Relaxed structures from a DFT study of BuPO3H2 adsorbed on Si(100)-(2×1), with one Cl on each dimer atom

They can include metastable forms and reference structures, such as a clean host or a free molecule. Learned potentials proposed many of the starting structures, and made any amorphous part.

A slab (C4Cl16H43O3PSi112), relaxed in r2SCAN+rVV10 with the first 64 atoms held:
179
Lattice="15.3747 0 0 0 15.3747 0 0 0 35" pbc="T T F"
H 1.139 0 5.004
H 2.705 0 5.004
H 4.983 0 5.004
H 6.548 0 5.004
H 8.826 0 5.004
H 10.392 0 5.004
H 12.67 0 5.004
H 14.236 0 5.004
H 1.137 3.844 5
H 2.707 3.844 5
H 4.981 3.844 5
H 6.55 3.844 5
H 8.824 3.844 5
H 10.394 3.844 5
H 12.668 3.844 5
H 14.238 3.844 5
H 1.139 7.687 5.004
H 2.705 7.687 5.004
H 4.983 7.687 5.004
H 6.548 7.687 5.004
H 8.826 7.687 5.004
H 10.392 7.687 5.004
H 12.67 7.687 5.004
H 14.236 7.687 5.004
H 1.137 11.531 5
H 2.707 11.531 5
H 4.981 11.531 5
H 6.55 11.531 5
H 8.824 11.531 5
H 10.394 11.531 5
H 12.668 11.531 5
H 14.238 11.531 5
Si 0 0 5.927
Si 3.844 0 5.927
Si 7.687 0 5.927
Si 11.531 0 5.927
Si 0 3.844 5.927
Si 3.844 3.844 5.927
Si 7.687 3.844 5.927
Si 11.531 3.844 5.927
Si 0 7.687 5.927
Si 3.844 7.687 5.927
Si 7.687 7.687 5.927
Si 11.531 7.687 5.927
Si 0 11.531 5.927
Si 3.844 11.531 5.927
Si 7.687 11.531 5.927
Si 11.531 11.531 5.927
Si 0 1.922 7.286
Si 3.844 1.922 7.286
Si 7.687 1.922 7.286
Si 11.531 1.922 7.286
Si 0 5.766 7.286
Si 3.844 5.766 7.286
Si 7.687 5.766 7.286
Si 11.531 5.766 7.286
Si 0 9.609 7.286
Si 3.844 9.609 7.286
Si 7.687 9.609 7.286
Si 11.531 9.609 7.286
Si 0 13.453 7.286
Si 3.844 13.453 7.286
Si 7.687 13.453 7.286
Si 11.531 13.453 7.286
Si 1.923 1.958 8.645
Si 5.766 1.956 8.648
Si 9.609 1.956 8.647
Si 13.452 1.953 8.644
Si 1.924 5.73 8.646
Si 5.766 5.732 8.65
Si 9.608 5.73 8.649
Si 13.452 5.732 8.644
Si 1.92 9.634 8.636
Si 5.766 9.631 8.641
Si 9.611 9.631 8.639
Si 13.453 9.636 8.639
Si 1.921 13.429 8.638
Si 5.766 13.436 8.645
Si 9.609 13.435 8.642
Si 13.453 13.421 8.638
Si 1.927 0.006 9.924
Si 5.786 0.011 9.939
Si 9.597 0.01 9.934
Si 1.924 7.684 9.92
Si 5.78 7.683 9.934
Si 9.603 7.682 9.929
Si 13.452 7.685 9.922
Si 13.449 15.371 9.919
Si 1.934 3.843 10.094
Si 5.779 3.842 10.093
Si 9.588 3.841 10.095
Si 13.442 3.843 10.085
Si 1.906 11.53 10.053
Si 5.763 11.531 10.054
Si 9.62 11.532 10.052
Si 13.455 11.528 10.066
Si 3.852 0.013 11.249
Si 0.001 7.686 11.24
Si 3.846 7.687 11.241
Si 11.531 7.684 11.244
Si -0.001 15.367 11.237
Si 11.529 15.373 11.243
Si 7.694 0.065 11.289
Si 7.695 7.661 11.274
Si 3.825 11.526 11.427
Si 7.697 11.532 11.426
Si 3.863 3.843 11.503
Si 7.678 3.842 11.526
Si 11.515 3.843 11.487
Si 15.373 3.844 11.472
Si 11.537 11.528 11.455
Si 15.371 11.525 11.466
Si 11.518 1.819 12.734
Si 15.36 1.823 12.711
Si 3.849 5.872 12.746
Si 11.52 5.864 12.737
Si 15.371 5.859 12.722
Si 3.822 9.537 12.694
Si 7.701 9.542 12.683
Si 11.535 9.523 12.711
Si 15.371 9.515 12.722
Si 3.824 13.521 12.679
Si 7.701 13.534 12.66
Si 11.534 13.532 12.711
Si 15.366 13.536 12.721
Si 3.852 1.823 12.771
Si 7.683 5.848 12.819
Si 7.666 1.872 12.882
Si 1.899 1.185 13.916
Si 13.447 1.204 13.935
Si 1.915 6.483 13.935
Si 13.451 6.48 13.937
Si 5.751 6.599 13.941
Si 1.92 8.903 13.934
Si 9.608 8.938 13.921
Si 13.449 8.898 13.934
Si 5.764 8.996 13.885
Si 1.923 14.146 13.918
Si 5.765 14.066 13.861
Si 9.602 14.115 13.915
Si 13.446 14.16 13.935
Si 5.738 1.085 13.993
Si 9.627 1.146 13.973
Si 9.623 6.529 13.974
Cl 7.4 3.782 14.837
O 5.594 1.299 15.676
Cl 5.771 9.734 15.809
Cl 9.602 9.677 15.845
Cl 5.804 13.249 15.759
Cl 9.576 13.378 15.842
Cl 1.827 1.848 15.878
Cl 13.482 1.915 15.869
Cl 1.908 5.757 15.869
Cl 13.488 5.776 15.874
Cl 1.933 9.607 15.871
Cl 13.452 9.604 15.87
Cl 1.964 13.467 15.87
Cl 13.453 13.459 15.874
Cl 9.803 1.645 15.975
Cl 9.761 5.987 15.958
Cl 5.596 6.276 16.011
H 5.027 4.268 16.255
O 4.584 3.452 16.581
H 7.416 3.047 16.718
P 5.474 2.22 16.912
O 6.874 2.629 17.443
H 4.735 14.667 17.739
H 7.117 15.303 17.782
H 3.587 1.425 18.002
C 4.654 1.383 18.238
H 6.553 12.963 18.537
C 5.094 15.32 18.537
C 6.595 15.124 18.728
H 4.818 2.038 19.101
C 6.923 13.724 19.227
H 7.999 13.584 19.328
H 6.978 0.496 19.432
H 4.569 15.013 19.446
H 6.466 13.538 20.202

A slab (C4Cl16H43O3PSi112), relaxed in r2SCAN+rVV10 with the first 64 atoms held:
179
Lattice="15.3747 0 0 0 15.3747 0 0 0 35" pbc="T T F"
H 1.139 0 5.004
H 2.705 0 5.004
H 4.983 0 5.004
H 6.548 0 5.004
H 8.826 0 5.004
H 10.392 0 5.004
H 12.67 0 5.004
H 14.236 0 5.004
H 1.137 3.844 5
H 2.707 3.844 5
H 4.981 3.844 5
H 6.55 3.844 5
H 8.824 3.844 5
H 10.394 3.844 5
H 12.668 3.844 5
H 14.238 3.844 5
H 1.139 7.687 5.004
H 2.705 7.687 5.004
H 4.983 7.687 5.004
H 6.548 7.687 5.004
H 8.826 7.687 5.004
H 10.392 7.687 5.004
H 12.67 7.687 5.004
H 14.236 7.687 5.004
H 1.137 11.531 5
H 2.707 11.531 5
H 4.981 11.531 5
H 6.55 11.531 5
H 8.824 11.531 5
H 10.394 11.531 5
H 12.668 11.531 5
H 14.238 11.531 5
Si 0 0 5.927
Si 3.844 0 5.927
Si 7.687 0 5.927
Si 11.531 0 5.927
Si 0 3.844 5.927
Si 3.844 3.844 5.927
Si 7.687 3.844 5.927
Si 11.531 3.844 5.927
Si 0 7.687 5.927
Si 3.844 7.687 5.927
Si 7.687 7.687 5.927
Si 11.531 7.687 5.927
Si 0 11.531 5.927
Si 3.844 11.531 5.927
Si 7.687 11.531 5.927
Si 11.531 11.531 5.927
Si 0 1.922 7.286
Si 3.844 1.922 7.286
Si 7.687 1.922 7.286
Si 11.531 1.922 7.286
Si 0 5.766 7.286
Si 3.844 5.766 7.286
Si 7.687 5.766 7.286
Si 11.531 5.766 7.286
Si 0 9.609 7.286
Si 3.844 9.609 7.286
Si 7.687 9.609 7.286
Si 11.531 9.609 7.286
Si 0 13.453 7.286
Si 3.844 13.453 7.286
Si 7.687 13.453 7.286
Si 11.531 13.453 7.286
Si 1.923 1.955 8.641
Si 9.608 1.955 8.65
Si 13.451 1.957 8.644
Si 1.923 5.735 8.64
Si 5.768 5.73 8.65
Si 9.608 5.733 8.649
Si 13.451 5.733 8.642
Si 1.921 9.636 8.639
Si 5.766 9.631 8.644
Si 9.608 9.632 8.644
Si 13.455 9.635 8.637
Si 1.921 13.417 8.634
Si 5.767 13.434 8.645
Si 9.607 13.435 8.646
Si 13.453 13.425 8.635
Si 5.768 1.954 8.652
Si 5.782 0.007 9.942
Si 9.579 0.009 9.941
Si 13.443 0.001 9.917
Si 1.926 7.686 9.922
Si 5.777 7.68 9.934
Si 9.597 7.682 9.935
Si 13.453 7.685 9.92
Si 1.921 15.368 9.905
Si 1.932 3.848 10.077
Si 5.79 3.843 10.097
Si 9.591 3.845 10.092
Si 13.442 3.846 10.086
Si 1.919 11.529 10.067
Si 5.76 11.533 10.059
Si 9.611 11.533 10.061
Si 13.466 11.531 10.057
Si 11.517 0 11.238
Si 0.002 7.688 11.24
Si 3.847 7.683 11.245
Si 11.531 7.686 11.241
Si 0 15.366 11.221
Si 3.836 15.367 11.23
Si 7.681 0.063 11.311
Si 7.686 7.654 11.282
Si 7.682 11.534 11.442
Si 11.549 11.528 11.438
Si 3.856 3.849 11.478
Si 7.697 3.846 11.536
Si 0.003 3.851 11.461
Si 11.513 3.851 11.489
Si 0.002 11.528 11.466
Si 3.838 11.527 11.457
Si 0.011 1.825 12.686
Si 3.839 1.82 12.706
Si 11.52 1.824 12.731
Si 0.007 5.86 12.72
Si 3.857 5.864 12.738
Si 11.53 5.872 12.744
Si 0.005 9.517 12.722
Si 3.842 9.523 12.713
Si 7.68 9.535 12.691
Si 11.55 9.533 12.697
Si 0.006 13.545 12.712
Si 3.836 13.534 12.708
Si 7.68 13.532 12.694
Si 11.548 13.525 12.696
Si 7.702 5.847 12.835
Si 7.703 1.884 12.901
Si 1.915 1.209 13.921
Si 13.468 1.217 13.891
Si 1.926 6.48 13.937
Si 13.465 6.484 13.935
Si 1.927 8.899 13.934
Si 5.769 8.935 13.924
Si 13.456 8.903 13.932
Si 9.615 8.983 13.897
Si 5.763 14.125 13.918
Si 9.618 14.09 13.897
Si 1.924 14.167 13.929
Si 13.457 14.17 13.914
Si 9.649 1.106 13.977
Si 5.719 1.157 13.952
Si 5.754 6.524 13.98
Si 9.641 6.58 13.968
Cl 8.007 3.758 14.899
O 9.879 1.352 15.641
Cl 13.499 2.013 15.8
Cl 5.772 9.678 15.847
Cl 9.609 9.763 15.806
Cl 5.41 1.695 15.928
Cl 1.835 1.926 15.851
Cl 1.892 5.777 15.873
Cl 13.49 5.776 15.874
Cl 1.924 9.605 15.87
Cl 13.445 9.606 15.87
Cl 5.77 13.405 15.851
Cl 9.626 13.405 15.858
Cl 1.914 13.471 15.87
Cl 13.449 13.459 15.857
Cl 5.613 5.981 15.961
Cl 9.859 6.224 16.02
H 7.689 2.692 16.64
H 10.192 4.039 16.61
P 9.652 1.966 17.035
O 10.469 3.284 17.171
H 12.018 0.165 17.339
O 8.146 2.161 17.345
H 9.62 15.326 18.152
C 11.707 0.55 18.313
C 10.213 0.862 18.295
H 12.271 1.471 18.481
H 13.98 14.363 18.562
H 9.887 1.31 19.239
H 11.549 13.955 19.153
C 12.048 14.901 19.39
C 13.55 14.684 19.512
H 14.054 0.233 19.805
H 13.781 13.925 20.259
H 11.642 15.233 20.352

A slab (Cl16H32Si112), relaxed in r2SCAN+rVV10 with the first 64 atoms held:
160
Lattice="15.3747 0 0 0 15.3747 0 0 0 28" pbc="T T F"
H 1.139 0 5.004
H 2.705 0 5.004
H 4.983 0 5.004
H 6.548 0 5.004
H 8.826 0 5.004
H 10.392 0 5.004
H 12.67 0 5.004
H 14.236 0 5.004
H 1.137 3.844 5
H 2.707 3.844 5
H 4.981 3.844 5
H 6.55 3.844 5
H 8.824 3.844 5
H 10.394 3.844 5
H 12.668 3.844 5
H 14.238 3.844 5
H 1.139 7.687 5.004
H 2.705 7.687 5.004
H 4.983 7.687 5.004
H 6.548 7.687 5.004
H 8.826 7.687 5.004
H 10.392 7.687 5.004
H 12.67 7.687 5.004
H 14.236 7.687 5.004
H 1.137 11.531 5
H 2.707 11.531 5
H 4.981 11.531 5
H 6.55 11.531 5
H 8.824 11.531 5
H 10.394 11.531 5
H 12.668 11.531 5
H 14.238 11.531 5
Si 0 0 5.927
Si 3.844 0 5.927
Si 7.687 0 5.927
Si 11.531 0 5.927
Si 0 3.844 5.927
Si 3.844 3.844 5.927
Si 7.687 3.844 5.927
Si 11.531 3.844 5.927
Si 0 7.687 5.927
Si 3.844 7.687 5.927
Si 7.687 7.687 5.927
Si 11.531 7.687 5.927
Si 0 11.531 5.927
Si 3.844 11.531 5.927
Si 7.687 11.531 5.927
Si 11.531 11.531 5.927
Si 0 1.922 7.286
Si 3.844 1.922 7.286
Si 7.687 1.922 7.286
Si 11.531 1.922 7.286
Si 0 5.766 7.286
Si 3.844 5.766 7.286
Si 7.687 5.766 7.286
Si 11.531 5.766 7.286
Si 0 9.609 7.286
Si 3.844 9.609 7.286
Si 7.687 9.609 7.286
Si 11.531 9.609 7.286
Si 0 13.453 7.286
Si 3.844 13.453 7.286
Si 7.687 13.453 7.286
Si 11.531 13.453 7.286
Si 1.921 1.956 8.637
Si 13.453 1.962 8.643
Si 1.924 5.737 8.635
Si 13.456 5.738 8.646
Si 1.924 9.634 8.639
Si 5.767 9.612 8.639
Si 9.615 9.648 8.636
Si 13.456 9.645 8.641
Si 1.916 13.405 8.62
Si 5.76 13.365 8.598
Si 13.455 13.433 8.642
Si 5.772 1.941 8.651
Si 9.598 1.976 8.669
Si 5.78 5.708 8.655
Si 9.611 5.741 8.654
Si 9.589 13.49 8.688
Si 5.699 15.302 9.834
Si 13.416 0.013 9.922
Si 1.931 7.683 9.921
Si 5.779 7.665 9.929
Si 9.618 7.699 9.927
Si 13.46 7.694 9.921
Si 1.856 15.355 9.875
Si 9.495 0.084 10.041
Si 5.831 3.822 10.122
Si 13.473 3.849 10.088
Si 1.946 3.853 10.069
Si 9.623 3.863 10.121
Si 1.926 11.529 10.062
Si 5.778 11.502 10.059
Si 9.639 11.549 10.052
Si 13.472 11.54 10.07
Si 3.782 15.326 11.145
Si 15.35 0.002 11.237
Si 0.009 7.692 11.241
Si 3.852 7.675 11.243
Si 11.542 7.703 11.247
Si 11.505 0.034 11.261
Si 7.7 7.693 11.255
Si 7.459 15.332 11.326
Si 3.852 11.525 11.442
Si 7.723 11.487 11.422
Si 0.036 3.848 11.473
Si 3.88 3.86 11.451
Si 11.561 3.858 11.501
Si 0.018 11.536 11.471
Si 11.557 11.553 11.461
Si 7.746 3.894 11.593
Si 3.996 1.793 12.579
Si 0.137 1.828 12.715
Si 0.016 5.865 12.721
Si 3.871 5.862 12.748
Si 11.546 5.884 12.741
Si 0.017 9.522 12.722
Si 3.841 9.527 12.693
Si 7.712 9.529 12.698
Si 11.558 9.545 12.714
Si 7.727 13.446 12.69
Si 3.882 13.535 12.68
Si 0.037 13.552 12.72
Si 11.576 13.564 12.717
Si 11.643 1.842 12.757
Si 7.703 5.932 12.803
Si 6.146 0.975 13.148
Si 7.845 2.434 13.516
Si 2.114 1.192 13.893
Si 13.594 1.222 13.945
Si 1.934 6.48 13.937
Si 13.476 6.492 13.941
Si 1.939 8.9 13.933
Si 13.471 8.912 13.937
Si 5.772 8.989 13.901
Si 9.635 8.96 13.927
Si 5.84 14.118 13.88
Si 9.628 14.145 13.894
Si 1.983 14.156 13.915
Si 13.501 14.179 13.944
Si 5.755 6.585 13.984
Si 9.653 6.556 13.98
Si 9.792 1.185 14.061
Cl 7.497 3.629 15.172
Cl 2.151 1.921 15.819
Cl 9.614 9.694 15.849
Cl 5.775 9.814 15.789
Cl 9.554 13.38 15.805
Cl 1.94 13.456 15.85
Cl 13.657 1.939 15.873
Cl 1.895 5.776 15.872
Cl 13.49 5.789 15.875
Cl 1.948 9.603 15.868
Cl 13.468 9.619 15.87
Cl 13.454 13.475 15.878
Cl 5.695 13.754 15.895
Cl 9.769 6.008 15.959
Cl 5.609 6.151 15.993
Cl 10.101 1.544 16.067
